Relaxed crystal structures

CsAgF6 (R-3), no spin, relaxed in r2SCAN:
{"group": "R-3", "cell": {"a": 7.818, "c": 7.931}, "sites": [["Ag", "3a", 0, 0, 0], ["Cs", "3b", 0, 0, 0.5], ["F", "18f", 0.0489, 0.216, 0.1398]]}

AgCaF5 (P-1), relaxed in r2SCAN:
{"group": "P-1", "cell": {"a": 7.218, "b": 4.225, "c": 7.072, "alpha": 91.71, "beta": 106.11, "gamma": 98.94}, "sites": [["Ca", "2i", 0.1292, 0.7989, 0.1993], ["Ag", "2i", 0.3938, 0.5122, 0.7119], ["F", "2i", 1.0308, 0.2685, 0.1265], ["F", "2i", 0.1933, 0.2379, 0.7846], ["F", "2i", 0.2029, 0.7117, 0.5318], ["F", "2i", 0.5864, 0.3001, 0.8848], ["F", "2i", 0.5997, 0.7748, 0.6331]]}

AgCaF5 (P21), no spin, relaxed in r2SCAN:
{"group": "P2_1", "cell": {"a": 7.267, "b": 4.277, "c": 6.906, "beta": 105.85}, "sites": [["Ca", "2a", 0.1179, 0.75, 0.2007], ["Ag", "2a", 0.3981, 0.3878, 0.7184], ["F", "2a", 1.0362, 0.2459, 0.1316], ["F", "2a", 0.2059, 0.1786, 0.8097], ["F", "2a", 0.1998, 0.6265, 0.5372], ["F", "2a", 0.5973, 0.1422, 0.895], ["F", "2a", 0.6008, 0.5796, 0.629]]}

Ag3Ca2F13 (P-1), no spin, relaxed in r2SCAN:
{"group": "P-1", "cell": {"a": 5.529, "b": 5.465, "c": 9.469, "alpha": 75.22, "beta": 91.14, "gamma": 100.65}, "sites": [["Ca", "2i", 0.1391, -0.1382, 0.211], ["Ag", "1e", 0.5, 0.5, 0], ["Ag", "2i", 0.7787, 0.2204, 0.4222], ["F", "1a", 0, 0, 0], ["F", "2i", 0.4834, 0.1486, 0.1052], ["F", "2i", 0.8059, -0.0123, 0.3046], ["F", "2i", 0.2783, 0.5334, 0.144], ["F", "2i", 0.8144, 0.5084, 0.2521], ["F", "2i", 0.2373, 0.5726, 0.4428], ["F", "2i", 0.7257, 0.9352, 0.5946]]}

AgCaF5 (C2/c), no spin, relaxed in r2SCAN:
{"group": "C2/c", "cell": {"a": 7.196, "b": 15.733, "c": 4.292, "beta": 117.54}, "sites": [["Ca", "4e", 0, 0.0937, 0.25], ["Ag", "4e", 0, 0.3029, 0.75], ["F", "4e", 0, 0.0495, 0.75], ["F", "8f", 0.1433, 0.2135, 0.6406], ["F", "8f", 0.1487, 0.3879, 0.6326]]}

Rb2AgF6 (I4/mmm), relaxed in r2SCAN:
{"group": "I4/mmm", "cell": {"a": 5.919, "c": 9.043}, "sites": [["Rb", "4d", 0, 0.5, 0.25], ["Ag", "2a", 0, 0, 0], ["F", "8h", 0.2299, 0.2299, 0], ["F", "4e", 0, 0, 0.2313]]}

AgCa2F7 (P-1), relaxed in r2SCAN:
{"group": "P-1", "cell": {"a": 8.367, "b": 3.843, "c": 9.763, "alpha": 99.72, "beta": 98.8, "gamma": 111.01}, "sites": [["Ca", "2i", 0.2081, 0.125, 0.9222], ["Ca", "2i", 0.1926, 0.7612, 0.2532], ["Ag", "2i", 0.3312, 0.4247, 0.6133], ["F", "2i", 0.1002, 0.1365, 0.1321], ["F", "2i", 0.2955, 0.7531, 1.0532], ["F", "2i", -0.1015, 0.5156, 0.2137], ["F", "2i", 0.4259, 0.4448, 0.8088], ["F", "2i", 0.1638, -0.0817, 0.5901], ["F", "2i", 0.5093, 0.9282, 0.6309], ["F", "2i", 0.2457, 0.374, 0.4094]]}

CaF2 (P42/mnm), no spin, relaxed in r2SCAN:
{"group": "P4_2/mnm", "cell": {"a": 5.165, "c": 3.561}, "sites": [["Ca", "2a", 0, 0, 0], ["F", "4f", 0.3075, 0.3075, 0]]}

AgBaF5 (P-1), relaxed in r2SCAN:
{"group": "P-1", "cell": {"a": 9.488, "b": 4.42, "c": 6.431, "alpha": 89.79, "beta": 107.65, "gamma": 100.03}, "sites": [["Ba", "2i", 0.2001, 0.823, 0.0945], ["Ag", "2i", 0.3988, 0.5134, 0.7135], ["F", "2i", 1.077, 0.2764, 0.1444], ["F", "2i", 0.2277, 0.3503, 0.8101], ["F", "2i", 0.2876, 0.7992, 0.5414], ["F", "2i", 0.5079, 0.2248, 0.8862], ["F", "2i", 0.5859, 0.6966, 0.6622]]}
